Relaxed point defects in ScAgSCl2 (P21/m)

Each is one defect in a periodic cell, named by the atoms that it adds and removes. Nearby atoms may have rearranged, and its site needn't be the most stable one. Unless it was free, the lattice is the bulk crystal's, which may come from another functional.

One Cl vacancy (Ag10Cl19S10Sc10, charge +1), loosely relaxed in r2SCAN+rVV10:
49
Lattice="-6.9423 7.4296 -0.1206 6.8534 0 -8.6093 -7.0312 -3.7148 -8.8504" pbc="T T T"
Ag -6.761 2.74 -16.429
Sc -2.967 0.964 -15.941
Cl -0.789 -2.744 -14.668
Cl -3.966 -0.888 -14.569
Cl -4.028 2.841 -14.587
Cl -3.097 -2.791 -11.727
Cl -6.264 -0.941 -11.736
Cl -3.12 0.993 -11.697
Cl -6.293 2.769 -11.648
Cl 0.644 2.811 -11.557
Cl -3.196 4.639 -11.625
Cl 0.631 -0.897 -11.511
Sc -11.165 2.762 -10.563
Sc -4.193 -0.901 -10.468
Sc -4.257 2.775 -10.285
Sc 2.682 -0.925 -10.173
Ag -7.46 0.896 -10.105
Ag -7.463 4.638 -10.099
Ag -0.529 0.975 -9.916
Ag -0.495 4.635 -9.882
S -5.145 -2.777 -8.899
S -9.044 -0.895 -8.947
S -9.072 2.851 -8.933
S -2.122 -0.988 -8.809
S -2.12 2.783 -8.778
S -2.131 6.475 -8.787
S -4.979 0.857 -8.738
S 1.95 0.971 -8.582
S -5.034 4.63 -8.611
S 1.95 4.685 -8.624
Ag -6.61 2.79 -7.845
Ag 0.323 -0.965 -7.702
Ag -6.698 -0.833 -7.696
Ag 0.311 2.764 -7.563
Sc -10.179 4.644 -7.539
Sc -2.863 0.89 -7.194
Sc 4.103 0.947 -7.064
Sc -2.847 4.631 -7.103
Cl -7.699 1.187 -6.055
Cl -0.737 0.7 -5.936
Cl -3.898 -0.991 -5.83
Cl -3.911 2.72 -5.824
Cl -0.742 4.57 -5.849
Cl -3.901 6.534 -5.82
Cl -3.031 4.627 -2.985
Cl -6.22 6.486 -2.977
Cl -3.097 0.901 -2.94
Sc -4.154 2.805 -1.62
Ag -0.563 0.916 -1.257

One Cl vacancy (Ag10Cl19S10Sc10, charge -1), loosely relaxed in r2SCAN+rVV10:
49
Lattice="-6.9423 7.4296 -0.1206 6.8534 0 -8.6093 -7.0312 -3.7148 -8.8504" pbc="T T T"
Ag -6.738 2.776 -16.628
Sc -3.019 0.921 -16.103
Cl -0.878 -2.732 -14.857
Cl -4.107 -0.97 -14.784
Cl -4.098 2.746 -14.683
Cl -6.184 2.785 -11.881
Cl -3.026 4.625 -11.866
Cl -3.082 -2.777 -11.798
Cl 0.722 -0.926 -11.781
Cl -3.025 0.872 -11.799
Cl -6.241 -0.885 -11.724
Sc -11.045 2.809 -10.574
Sc -4.142 -0.927 -10.452
Sc 2.717 -0.917 -10.461
Sc -4.202 2.737 -10.535
Ag -0.507 4.572 -10.041
Ag -7.248 1.423 -9.903
Ag -0.277 0.348 -9.701
S -9.029 -0.88 -9.097
S -2.069 2.746 -8.98
S -9.048 2.828 -8.966
S -4.947 4.649 -9.038
S -2.073 6.526 -9.045
S -5.031 -2.807 -8.881
S -4.971 0.934 -8.883
S 1.998 0.963 -8.859
S -2.115 -0.988 -8.823
S 1.94 4.64 -8.818
Ag -6.64 -0.801 -7.96
Ag -7.13 4.669 -7.91
Ag 0.316 2.642 -7.811
Sc -2.914 4.646 -7.453
Sc -2.905 0.95 -7.358
Sc -9.96 4.645 -7.394
Sc 4.064 0.929 -7.297
Cl -0.785 4.614 -6.153
Cl -7.841 0.831 -6.07
Cl -3.931 6.517 -6.07
Cl -3.977 2.839 -6.048
Cl -4 -0.898 -5.946
Cl -0.852 1.005 -5.939
Ag -7.507 3.321 -5.593
Ag -7.472 5.944 -5.547
Cl -2.974 0.968 -3.16
Cl -6.176 2.778 -3.113
Cl -2.968 4.689 -3.117
Cl -6.161 6.505 -3.099
Sc -4.057 2.816 -1.821
Ag -0.446 0.994 -1.387

One S vacancy (Ag10Cl20S9Sc10, charge +2), loosely relaxed in r2SCAN+rVV10:
49
Lattice="-6.9423 7.4296 -0.1206 6.8534 0 -8.6093 -7.0312 -3.7148 -8.8504" pbc="T T T"
Ag -6.706 2.599 -16.481
Sc -3.026 0.955 -15.94
Cl -0.588 -2.78 -14.948
Cl -4.184 2.859 -14.68
Cl -3.957 -0.937 -14.572
Cl -3.061 1.135 -11.796
Cl -3.083 -2.783 -11.657
Cl -6.368 2.731 -11.667
Cl -3.26 4.655 -11.727
Cl -6.202 -1.078 -11.502
Cl 0.528 -0.874 -11.5
Cl 0.607 2.808 -11.544
Sc -10.96 2.571 -10.709
Sc -4.018 -0.708 -10.597
Sc -4.319 2.864 -10.317
Sc 2.642 -0.934 -10.242
Ag -7.574 1.019 -10.017
Ag -7.415 4.634 -9.974
Ag -0.604 4.581 -9.956
Ag -0.598 0.92 -9.859
S -9.064 -0.873 -8.979
S -9.182 2.923 -8.902
S -2.119 6.465 -8.871
S -2.252 -1.044 -8.764
S -4.999 0.828 -8.825
S -2.168 2.744 -8.821
S -5.043 4.669 -8.682
S 1.962 4.726 -8.705
S 1.938 0.925 -8.562
Ag -6.594 -0.758 -7.731
Ag -6.582 2.783 -7.714
Ag 0.238 -0.898 -7.575
Ag 0.342 2.75 -7.624
Sc -2.957 0.916 -7.173
Sc -2.868 4.62 -7.179
Sc 4.128 0.93 -7.128
Sc -9.595 4.645 -7.022
Cl -7.8 1.059 -6.053
Cl -4.074 -1.004 -5.911
Cl -0.893 0.876 -5.887
Cl -4.069 2.772 -5.898
Cl -0.778 4.506 -5.911
Cl -7.571 4.678 -5.823
Cl -3.804 6.534 -5.819
Cl -2.946 4.466 -3.073
Cl -3.121 0.896 -2.981
Cl -6.103 6.61 -2.807
Sc -4.205 2.713 -1.617
Ag -0.578 0.919 -1.202

One S vacancy (Ag10Cl20S9Sc10, charge +3, atomic moments summing to 0.8 μB), relaxed in r2SCAN+rVV10:
49
Lattice="-6.9423 7.4296 -0.1206 6.8534 0 -8.6093 -7.0312 -3.7148 -8.8504" pbc="T T T"
Ag -6.709 2.565 -16.508
Sc -2.985 0.937 -15.92
Cl -0.549 -2.801 -14.985
Cl -4.152 2.838 -14.664
Cl -3.928 -0.928 -14.571
Cl -3.062 1.139 -11.806
Cl -3.119 -2.787 -11.704
Cl -3.294 4.667 -11.713
Cl -6.41 2.757 -11.573
Cl -6.26 -1.061 -11.528
Cl 0.596 2.82 -11.488
Cl 0.461 -0.935 -11.418
Sc -10.993 2.574 -10.781
Sc -4.049 -0.716 -10.668
Sc -4.286 2.845 -10.313
Sc 2.608 -0.926 -10.223
Ag -7.602 1.037 -9.993
Ag -0.668 4.623 -10.034
Ag -7.54 4.621 -9.944
Ag -0.62 0.911 -9.802
S -9.031 -0.88 -8.983
S -9.232 2.956 -8.926
S -2.144 6.458 -8.86
S -2.29 -1.069 -8.786
S -4.964 0.791 -8.819
S -2.154 2.751 -8.812
S -5.053 4.641 -8.666
S 1.998 4.749 -8.704
S 1.957 0.959 -8.55
Ag -6.583 -0.756 -7.747
Ag -6.478 2.765 -7.654
Ag 0.299 -0.887 -7.57
Ag 0.404 2.8 -7.612
Sc -2.865 4.612 -7.155
Sc -2.908 0.929 -7.143
Sc 4.159 0.937 -7.108
Sc -9.629 4.652 -7.004
Cl -7.733 1.096 -6.078
Cl -4.062 -0.987 -5.896
Cl -0.823 0.882 -5.915
Cl -4.03 2.754 -5.864
Cl -0.753 4.508 -5.92
Cl -7.573 4.683 -5.869
Cl -3.796 6.539 -5.83
Cl -2.933 4.465 -3.083
Cl -3.157 0.871 -2.991
Cl -6.17 6.6 -2.842
Sc -4.176 2.714 -1.633
Ag -0.62 0.897 -1.265

One Ag vacancy (Ag9Cl20S10Sc10, charge -1), loosely relaxed in r2SCAN+rVV10:
49
Lattice="-6.9423 7.4296 -0.1206 6.8534 0 -8.6093 -7.0312 -3.7148 -8.8504" pbc="T T T"
Ag -6.674 2.872 -16.375
Sc -2.925 0.922 -15.936
Cl -0.923 -2.805 -14.636
Cl -4.055 -0.932 -14.629
Cl -4.072 2.798 -14.633
Cl -6.299 -0.924 -11.754
Cl -3.153 -2.792 -11.722
Cl -3.145 0.932 -11.726
Cl -6.323 2.763 -11.669
Cl -3.157 4.647 -11.714
Cl 0.63 -0.943 -11.543
Cl 0.641 2.802 -11.531
Sc -11.181 2.798 -10.491
Sc -4.257 -0.929 -10.396
Sc -4.231 2.77 -10.38
Sc 2.715 -0.932 -10.246
Ag -7.438 4.608 -9.983
Ag -7.382 0.822 -9.888
Ag -0.488 0.93 -9.882
Ag -0.468 4.682 -9.851
S -9.039 -0.93 -8.951
S -9.059 2.793 -8.966
S -2.116 -0.924 -8.871
S -5.007 -2.77 -8.794
S -5.006 0.92 -8.795
S -2.113 2.785 -8.844
S -5.012 4.628 -8.755
S -2.112 6.492 -8.843
S 1.95 0.919 -8.623
S 1.942 4.657 -8.619
Ag -6.61 2.687 -7.653
Ag 0.332 -0.93 -7.582
Ag 0.349 2.79 -7.584
Sc -9.875 4.663 -7.371
Sc -2.938 0.902 -7.253
Sc -2.893 4.642 -7.231
Sc 4.108 0.937 -7.084
Cl -7.767 4.64 -6.082
Cl -7.78 0.93 -6.016
Cl -0.839 0.935 -5.952
Cl -3.967 -0.927 -5.901
Cl -3.976 2.779 -5.895
Cl -0.818 4.637 -5.93
Cl -3.977 6.493 -5.895
Cl -3.076 0.93 -2.971
Cl -3.074 4.636 -2.975
Cl -6.243 6.534 -2.939
Sc -4.119 2.793 -1.607
Ag -0.35 1.029 -1.024

One Sc vacancy (Ag10Cl20S10Sc9, charge -3), relaxed in r2SCAN+rVV10:
49
Lattice="-6.9423 7.4296 -0.1206 6.8534 0 -8.6093 -7.0312 -3.7148 -8.8504" pbc="T T T"
Sc -3.012 1.002 -15.99
Ag -6.299 2.918 -15.942
Cl -4.147 -0.978 -14.69
Cl -1.052 -2.812 -14.611
Cl -0.952 0.692 -14.631
Cl -4.058 2.606 -14.558
Cl -3.275 0.913 -11.763
Cl -3.145 4.646 -11.839
Cl -3.234 -2.76 -11.724
Cl 0.67 -1.003 -11.664
Cl -6.335 -0.855 -11.653
Cl -6.348 2.866 -11.692
Cl 0.601 2.72 -11.558
Sc -4.25 2.822 -10.467
Sc 2.727 -0.944 -10.36
Sc -11.17 2.811 -10.444
Sc -4.267 -0.93 -10.27
Ag -0.536 0.829 -10.01
Ag -7.429 0.879 -9.887
Ag -0.497 4.71 -9.909
Ag -7.294 -2.748 -9.627
Ag -7.529 4.613 -9.624
S -9.048 2.655 -9.05
S -9.103 -0.973 -8.977
S -2.095 -0.817 -8.936
S -2.138 2.839 -8.93
S -5.022 4.684 -8.898
S -2.116 6.536 -8.92
S -5.044 1.036 -8.767
S -4.959 -2.789 -8.725
S 1.863 0.853 -8.709
S 1.878 4.622 -8.67
Ag 0.278 2.763 -7.732
Ag -6.753 2.711 -7.529
Ag 0.128 -0.973 -7.413
Sc -2.944 4.66 -7.375
Ag -6.209 -1.015 -7.289
Sc -2.875 0.864 -7.271
Sc 3.965 0.929 -7.196
Cl -3.916 2.848 -5.967
Cl -0.842 4.725 -6.048
Cl -3.995 6.488 -5.957
Cl -0.793 1.093 -5.923
Cl -7.28 4.57 -5.925
Cl -3.953 -0.73 -5.847
Cl -3.064 0.974 -3.012
Cl -3.197 4.621 -3.047
Cl -6.218 6.534 -2.95
Sc -4.152 2.776 -1.635

One interstitial Cl atom (Ag10Cl21S10Sc10, charge +1), loosely relaxed in r2SCAN+rVV10:
51
Lattice="-6.9423 7.4296 -0.1206 6.8534 0 -8.6093 -7.0312 -3.7148 -8.8504" pbc="T T T"
Ag -6.749 2.756 -16.433
Sc -3.072 0.913 -15.872
Cl -0.836 -2.742 -14.728
Cl -4.092 -0.992 -14.619
Cl -4.24 2.785 -14.623
Cl -6.207 -0.951 -11.764
Cl -2.996 -2.824 -11.72
Cl -3.133 0.952 -11.745
Cl -6.371 2.718 -11.654
Cl -3.242 4.602 -11.738
Cl 0.61 -0.892 -11.575
Cl 0.61 2.749 -11.517
Sc -4.151 -0.95 -10.469
Sc -10.94 2.759 -10.448
Sc -4.27 2.774 -10.365
Sc 2.687 -0.939 -10.278
Ag -7.545 0.805 -10.232
Ag -7.425 4.644 -10.078
Ag -0.628 0.91 -9.956
Ag -0.501 4.594 -9.825
S -5.076 -2.817 -8.903
S -9.094 -0.853 -8.947
S -2.146 2.762 -8.852
S -2.113 6.468 -8.889
S -2.144 -1.006 -8.792
S -4.968 0.831 -8.811
S -9.045 2.805 -8.823
S 1.957 0.929 -8.659
S -5.041 4.637 -8.741
S 1.948 4.672 -8.7
Ag -6.594 2.55 -7.955
Ag 0.317 -0.887 -7.736
Ag -6.645 -0.807 -7.712
Ag 0.376 2.758 -7.61
Sc -10.146 4.652 -7.411
Sc -2.895 0.916 -7.236
Sc -2.893 4.626 -7.22
Sc 4.087 0.914 -7.145
Cl -7.859 4.26 -6.212
Cl -7.86 0.896 -5.982
Cl -0.791 0.922 -5.997
Cl -4.002 2.761 -5.909
Cl -0.804 4.578 -5.944
Cl -3.902 6.521 -5.893
Cl -3.997 -0.929 -5.846
Cl -7.026 5.502 -4.575
Cl -3.039 0.922 -2.996
Cl -3.056 4.63 -3.043
Cl -6.129 6.78 -2.842
Sc -4.151 2.765 -1.66
Ag -0.534 1.065 -1.079

One interstitial Cl atom (Ag10Cl21S10Sc10, charge -1), relaxed in r2SCAN+rVV10:
51
Lattice="-6.9423 7.4296 -0.1206 6.8534 0 -8.6093 -7.0312 -3.7148 -8.8504" pbc="T T T"
Ag -6.667 2.76 -16.482
Sc -2.955 0.924 -15.943
Cl -0.941 -2.799 -14.745
Cl -4.105 -0.946 -14.683
Cl -4.042 2.784 -14.602
Cl -1.04 0.651 -14.516
Cl -3.088 -2.771 -11.751
Cl -3.21 4.618 -11.773
Cl -3.131 0.922 -11.707
Cl -6.304 2.808 -11.672
Cl -6.251 -0.93 -11.625
Cl 0.614 2.77 -11.585
Cl 0.564 -0.951 -11.513
Sc -11.106 2.827 -10.523
Ag -7.661 0.953 -10.358
Sc -4.143 -0.948 -10.336
Sc 2.683 -0.933 -10.273
Sc -4.222 2.773 -10.349
Ag -0.73 4.643 -10.241
Ag -0.483 0.916 -9.751
Ag -7.375 4.651 -9.76
S -9.063 -0.944 -9.011
S -9.074 2.806 -8.933
S -2.114 6.498 -8.888
S -4.894 -2.812 -8.758
S -2.141 2.767 -8.815
S -4.989 4.664 -8.779
S -2.06 -0.932 -8.73
S -4.8 0.908 -8.724
S 1.925 0.915 -8.693
S 2.015 4.687 -8.695
Ag -6.671 2.254 -8.011
Ag -6.673 -0.783 -7.91
Ag 0.237 3.266 -7.906
Ag 0.361 -0.919 -7.27
Sc 4.017 0.929 -7.156
Sc -2.903 4.629 -7.245
Sc -9.701 4.748 -7.072
Sc -2.741 0.806 -6.919
Cl -7.441 3.912 -6.245
Cl -4.539 -0.956 -6.088
Cl -0.478 1.626 -6.114
Cl -3.907 2.772 -5.858
Cl -4.077 6.521 -5.937
Cl -0.946 4.923 -5.83
Cl -1.706 -0.947 -5.365
Cl -3.09 4.641 -3.055
Cl -3.108 0.935 -3.017
Cl -6.19 6.531 -2.945
Sc -4.166 2.774 -1.662
Ag -0.305 0.909 -1.023

One interstitial S atom (Ag10Cl20S11Sc10, charge -2), loosely relaxed in r2SCAN+rVV10:
51
Lattice="-6.9423 7.4296 -0.1206 6.8534 0 -8.6093 -7.0312 -3.7148 -8.8504" pbc="T T T"
Sc -3.103 0.954 -16.02
Ag -6.646 3.096 -16.009
Cl -4.279 -0.901 -14.686
Cl -4.074 2.818 -14.566
Cl -1.291 -2.795 -14.418
Cl -1.274 0.823 -14.367
Cl 0.815 -0.905 -11.783
Cl -6.298 2.929 -11.846
Cl -2.874 4.696 -11.766
Cl -3.32 -2.623 -11.675
Cl -3.31 0.753 -11.671
Cl 0.677 2.754 -11.704
Cl -6.429 -0.88 -11.414
Sc -11.046 2.729 -10.796
Sc -4.133 2.85 -10.684
Sc 2.802 -0.885 -10.387
Ag -0.562 0.867 -10.108
Ag -0.529 4.777 -9.907
Sc -4.481 -0.945 -9.819
Ag -7.344 1.072 -9.808
Ag -7.373 4.508 -9.833
S -9.09 2.739 -9.01
S -2.092 2.769 -8.964
S -11.912 4.183 -9.004
S -4.945 4.704 -8.998
S -9.167 -0.956 -8.909
S -2.055 -0.952 -8.921
S -4.922 1.36 -8.904
S 1.861 0.871 -8.797
S 1.931 4.646 -8.823
S -2.114 6.594 -8.849
Ag 0.36 2.983 -7.869
Ag -7.106 -0.946 -7.59
Ag 0.285 -0.962 -7.524
Sc -2.893 4.6 -7.432
Sc -9.921 4.764 -7.306
Sc -2.932 0.806 -7.196
Ag -6.433 2.214 -7.216
Sc 3.827 0.926 -7.11
S -4.8 -0.924 -7.011
Cl -7.537 4.27 -6.315
Cl -0.579 1.29 -6.214
Cl -0.862 4.819 -6.015
Cl -4.131 6.395 -6.001
Cl -3.834 2.815 -5.889
Cl -2.452 -0.919 -5.43
Cl -2.931 4.498 -3.084
Cl -6.194 6.415 -3.119
Cl -2.895 1.019 -2.987
Sc -4.172 2.754 -1.709
Ag -0.285 0.861 -0.995

One interstitial S atom (Ag10Cl20S11Sc10, charge -1, atomic moments summing to 0.8 μB), loosely relaxed in r2SCAN+rVV10:
51
Lattice="-6.9423 7.4296 -0.1206 6.8534 0 -8.6093 -7.0312 -3.7148 -8.8504" pbc="T T T"
Ag -6.69 2.834 -16.485
Sc -3.048 0.981 -15.977
Cl -4.156 -0.931 -14.685
Cl -1.043 -2.855 -14.648
Cl -4.156 2.821 -14.636
Cl -1.121 0.858 -14.509
Cl -3.152 -2.795 -11.806
Cl -3.178 0.935 -11.789
Cl -6.342 -0.904 -11.7
Cl -6.356 2.82 -11.733
Cl -3.15 4.57 -11.745
Cl 0.646 -0.929 -11.601
Cl 0.632 2.779 -11.611
Sc -11.135 2.772 -10.578
Sc -4.21 -0.945 -10.473
Sc -4.283 2.77 -10.417
Sc 2.731 -0.918 -10.334
Ag -0.697 4.622 -10.095
Ag -7.472 1.027 -9.977
Ag -0.511 0.899 -9.876
Ag -7.428 4.596 -9.866
S -9.07 -0.912 -8.954
S -9.124 2.815 -8.954
S -4.986 -2.808 -8.896
S -2.12 -0.936 -8.861
S -4.984 0.89 -8.874
S -2.197 2.716 -8.86
S -5.008 4.683 -8.861
S -2.113 6.522 -8.892
S 1.918 0.91 -8.751
S 1.916 4.675 -8.713
Ag 0.286 3.052 -7.844
Ag -6.817 -0.901 -7.663
Ag -6.389 2.432 -7.605
Ag 0.297 -0.934 -7.469
Sc -2.907 4.608 -7.325
Sc -9.914 4.793 -7.218
Sc -2.93 0.765 -7.076
Sc 3.95 0.923 -7.149
S -4.717 -0.915 -6.36
Cl -7.522 4.236 -6.31
Cl -0.549 1.311 -6.195
Cl -4.07 6.469 -5.976
Cl -3.944 2.786 -5.888
Cl -0.904 4.788 -5.941
Cl -2.275 -0.94 -5.317
Cl -3.032 1.01 -2.988
Cl -3.039 4.609 -3.045
Cl -6.227 6.483 -3.003
Sc -4.165 2.804 -1.672
Ag -0.366 0.955 -1.14

One interstitial Ag atom (Ag11Cl20S10Sc10, charge +1), loosely relaxed in r2SCAN+rVV10:
51
Lattice="-6.9423 7.4296 -0.1206 6.8534 0 -8.6093 -7.0312 -3.7148 -8.8504" pbc="T T T"
Ag -6.677 2.785 -16.501
Sc -3.064 0.935 -15.923
Cl -0.935 -2.91 -14.578
Cl -4.065 -0.923 -14.552
Cl -4.069 2.827 -14.602
Ag 0.55 -0.951 -13.96
Cl -3.163 -2.801 -11.709
Cl -6.318 -0.93 -11.671
Cl -3.17 0.945 -11.713
Cl -6.288 2.88 -11.733
Cl -3.15 4.658 -11.706
Cl 0.663 2.727 -11.589
Cl 0.613 -0.911 -11.424
Sc -11.185 2.776 -10.5
Sc -4.207 -0.925 -10.38
Sc -4.247 2.799 -10.376
Sc 2.812 -0.941 -10.169
Ag -7.48 1.007 -10.211
Ag -7.473 4.576 -9.923
Ag -0.48 4.603 -9.922
Ag -0.529 1.024 -9.782
S -9.058 2.725 -8.966
S -9.083 -0.936 -8.882
S -2.091 -0.93 -8.848
S -2.12 2.841 -8.841
S -2.086 6.514 -8.764
S -4.98 -2.791 -8.739
S -4.984 0.927 -8.734
S -4.989 4.648 -8.733
S 1.934 0.936 -8.63
S 1.918 4.62 -8.641
Ag -6.682 -0.936 -8.168
Ag -6.582 2.76 -7.729
Ag 0.337 -0.935 -7.559
Ag 0.325 2.816 -7.499
Sc -9.761 4.604 -7.374
Sc -2.814 0.965 -7.252
Sc 3.977 0.921 -7.058
Sc -2.904 4.647 -7.148
Cl -7.702 4.598 -6.05
Cl -7.802 1.014 -5.985
Cl -0.764 0.936 -5.905
Cl -3.945 2.747 -5.863
Cl -0.81 4.673 -5.885
Cl -3.804 -0.932 -5.813
Cl -4.016 6.489 -5.837
Cl -3.051 0.911 -2.97
Cl -3.056 4.633 -2.985
Cl -6.218 6.444 -2.978
Sc -4.14 2.783 -1.656
Ag -0.492 0.852 -1.343

One interstitial Sc atom (Ag10Cl20S10Sc11, charge +3), relaxed in r2SCAN+rVV10:
51
Lattice="-6.9423 7.4296 -0.1206 6.8534 0 -8.6093 -7.0312 -3.7148 -8.8504" pbc="T T T"
Ag -6.743 2.716 -16.734
Sc -2.922 0.84 -16.079
Cl -4.176 2.886 -14.685
Cl -0.629 -2.776 -14.576
Cl -4.008 -0.933 -14.632
Sc -5.507 4.635 -13.36
Cl -3.294 4.635 -11.914
Cl -3.222 -2.806 -11.793
Cl 0.735 -0.981 -11.767
Cl -6.403 -0.773 -11.807
Cl -3.178 0.955 -11.8
Cl -6.277 2.912 -11.823
Cl 0.553 2.545 -11.57
Sc -11.254 2.773 -10.598
Sc -4.304 -0.941 -10.544
Ag -7.734 0.92 -10.312
Sc -4.144 2.708 -10.331
Sc 2.846 -0.901 -10.186
Ag -0.422 4.503 -10.007
Ag -0.501 0.903 -9.613
Ag -7.286 5.109 -9.566
S -9.071 2.747 -9.087
S -9.085 -1.046 -9.003
S -5.056 -2.787 -8.864
S -2.226 -0.855 -8.94
S -5.037 0.929 -8.835
S -2.102 2.861 -8.847
S -4.979 4.628 -8.833
S -2.099 6.495 -8.8
S 1.881 0.875 -8.665
S 1.944 4.589 -8.686
Ag -6.727 -0.829 -8.013
Ag -6.709 2.738 -7.919
Sc -9.781 4.628 -7.587
Ag 0.374 2.858 -7.414
Sc -2.93 1.016 -7.292
Sc 3.922 0.911 -7.161
Sc -2.913 4.647 -7.155
Ag 0.586 -0.921 -7.001
Cl -7.767 0.922 -6.116
Cl -7.845 4.586 -6.106
Cl -4.091 -1.044 -5.957
Cl -0.914 0.962 -5.928
Cl -4.048 2.775 -5.93
Cl -0.828 4.722 -5.908
Cl -3.95 6.521 -5.806
Cl -3.151 4.596 -3.087
Cl -3.05 0.89 -3.02
Cl -6.324 6.398 -3.036
Sc -4.204 2.764 -1.743
Ag -0.376 0.939 -1.418

One interstitial Sc atom (Ag10Cl20S10Sc11, charge +2, atomic moments summing to 0.7 μB), loosely relaxed in r2SCAN+rVV10:
51
Lattice="-6.9423 7.4296 -0.1206 6.8534 0 -8.6093 -7.0312 -3.7148 -8.8504" pbc="T T T"
Ag -6.755 2.708 -16.699
Sc -2.935 0.898 -16.061
Cl -0.698 -2.779 -14.621
Cl -4.005 -0.957 -14.642
Cl -4.161 2.75 -14.646
Sc -5.445 4.639 -13.473
Cl -3.275 4.637 -11.935
Cl -3.243 -2.811 -11.794
Cl 0.731 -0.995 -11.752
Cl -6.402 -0.798 -11.789
Cl -3.186 0.921 -11.789
Cl -6.258 2.926 -11.812
Cl 0.558 2.552 -11.57
Sc -11.235 2.782 -10.552
Sc -4.304 -0.956 -10.505
Sc -4.173 2.703 -10.37
Ag -7.715 0.997 -10.346
Sc 2.791 -0.892 -10.225
Ag -0.434 4.519 -10.024
Ag -0.479 0.828 -9.605
Ag -7.267 5.135 -9.555
S -9.078 2.779 -9.064
S -9.081 -1.005 -9.032
S -2.24 -0.889 -8.919
S -2.09 2.833 -8.896
S -2.099 6.485 -8.85
S -5.089 -2.788 -8.814
S -5.044 0.937 -8.845
S -4.961 4.623 -8.839
S 1.903 0.874 -8.655
S 1.933 4.584 -8.688
Ag -6.737 -0.801 -8.013
Ag -6.722 2.756 -7.93
Ag 0.368 2.826 -7.452
Sc -9.89 4.636 -7.444
Sc -2.936 0.979 -7.303
Sc 3.991 0.939 -7.176
Sc -2.887 4.615 -7.203
Ag 0.608 -0.938 -6.958
Cl -7.749 0.915 -6.117
Cl -7.846 4.589 -6.068
Cl -4.098 -0.909 -5.925
Cl -0.892 0.966 -5.925
Cl -4.037 2.796 -5.938
Cl -0.807 4.704 -5.92
Cl -3.902 6.512 -5.857
Cl -3.18 4.603 -3.076
Cl -3.059 0.903 -3.038
Cl -6.299 6.42 -3.031
Sc -4.208 2.754 -1.73
Ag -0.405 0.938 -1.386

Cl in place of one S atom (Ag10Cl21S9Sc10, charge +1), loosely relaxed in r2SCAN+rVV10:
50
Lattice="-6.9423 7.4296 -0.1206 6.8534 0 -8.6093 -7.0312 -3.7148 -8.8504" pbc="T T T"
Ag -6.856 2.538 -16.389
Sc -3.001 0.948 -15.919
Cl -0.691 -2.781 -14.811
Cl -4.123 2.841 -14.673
Cl -3.988 -0.947 -14.592
Cl -3.041 -2.798 -11.707
Cl -3.126 0.994 -11.733
Cl -6.3 2.769 -11.697
Cl -3.198 4.631 -11.701
Cl -6.236 -1.014 -11.624
Cl 0.61 -0.901 -11.556
Cl 0.624 2.802 -11.564
Sc -11.057 2.722 -10.564
Sc -4.103 -0.865 -10.471
Sc 2.677 -0.944 -10.253
Sc -4.267 2.799 -10.322
Ag -7.441 0.962 -10.091
Ag -7.397 4.637 -10.014
Ag -0.545 4.591 -9.96
Ag -0.488 0.944 -9.87
S -9.057 -0.888 -8.971
S -9.033 2.797 -8.931
S -2.111 6.471 -8.852
Cl -4.926 -2.783 -8.827
S -2.094 -0.946 -8.818
S -4.99 0.842 -8.78
S -2.134 2.768 -8.809
S -5.023 4.645 -8.713
S 1.953 0.927 -8.596
S 1.938 4.707 -8.64
Ag -6.763 -0.687 -7.66
Ag -6.574 2.755 -7.705
Ag 0.318 -0.917 -7.55
Ag 0.346 2.776 -7.592
Sc -9.72 4.644 -7.265
Sc -2.899 0.909 -7.189
Sc -2.888 4.622 -7.177
Sc 4.129 0.931 -7.122
Cl -7.716 4.653 -5.953
Cl -4.008 -0.981 -5.921
Cl -0.837 0.902 -5.884
Cl -7.828 1.06 -5.937
Cl -4.034 2.759 -5.894
Cl -3.869 6.531 -5.851
Cl -0.855 4.485 -5.813
Cl -3.135 0.931 -3
Cl -3.047 4.589 -3
Cl -6.153 6.562 -2.876
Sc -4.196 2.778 -1.602
Ag -0.692 0.932 -1.354

Cl in place of one S atom (Ag10Cl21S9Sc10, charge +2, atomic moments summing to 0.8 μB), loosely relaxed in r2SCAN+rVV10:
50
Lattice="-6.9423 7.4296 -0.1206 6.8534 0 -8.6093 -7.0312 -3.7148 -8.8504" pbc="T T T"
Ag -6.801 2.518 -16.387
Sc -2.966 0.969 -15.879
Cl -0.674 -2.788 -14.86
Cl -4.118 2.841 -14.657
Cl -3.981 -0.93 -14.59
Cl -3.055 -2.787 -11.73
Cl -3.126 0.979 -11.742
Cl -6.336 2.756 -11.655
Cl -3.173 4.634 -11.718
Cl -6.281 -1.024 -11.601
Cl 0.58 -0.944 -11.511
Cl 0.596 2.775 -11.545
Sc -11.062 2.735 -10.597
Sc -4.123 -0.872 -10.474
Sc -4.254 2.796 -10.373
Sc 2.686 -0.955 -10.258
Ag -7.493 0.935 -10.072
Ag -7.459 4.643 -10.018
Ag -0.578 4.577 -9.952
Ag -0.504 0.924 -9.821
S -9.058 -0.896 -8.954
S -9.026 2.81 -8.948
S -2.098 6.483 -8.85
Cl -4.937 -2.794 -8.826
S -2.118 -0.939 -8.825
S -4.999 0.853 -8.782
S -2.138 2.77 -8.799
S -4.997 4.639 -8.722
S 1.979 4.703 -8.652
S 1.951 0.932 -8.602
Ag -6.533 2.787 -7.694
Ag -6.709 -0.683 -7.623
Ag 0.378 2.807 -7.587
Ag 0.392 -0.929 -7.514
Sc -9.746 4.659 -7.263
Sc -2.899 0.905 -7.159
Sc -2.878 4.627 -7.15
Sc 4.107 0.916 -7.094
Cl -7.773 1.092 -5.954
Cl -7.702 4.697 -5.998
Cl -4.037 -0.979 -5.909
Cl -0.805 0.908 -5.916
Cl -4.021 2.766 -5.879
Cl -0.828 4.505 -5.821
Cl -3.899 6.525 -5.835
Cl -3.143 0.918 -3.032
Cl -3.039 4.591 -3.015
Cl -6.198 6.537 -2.845
Sc -4.197 2.774 -1.65
Ag -0.745 0.936 -1.462
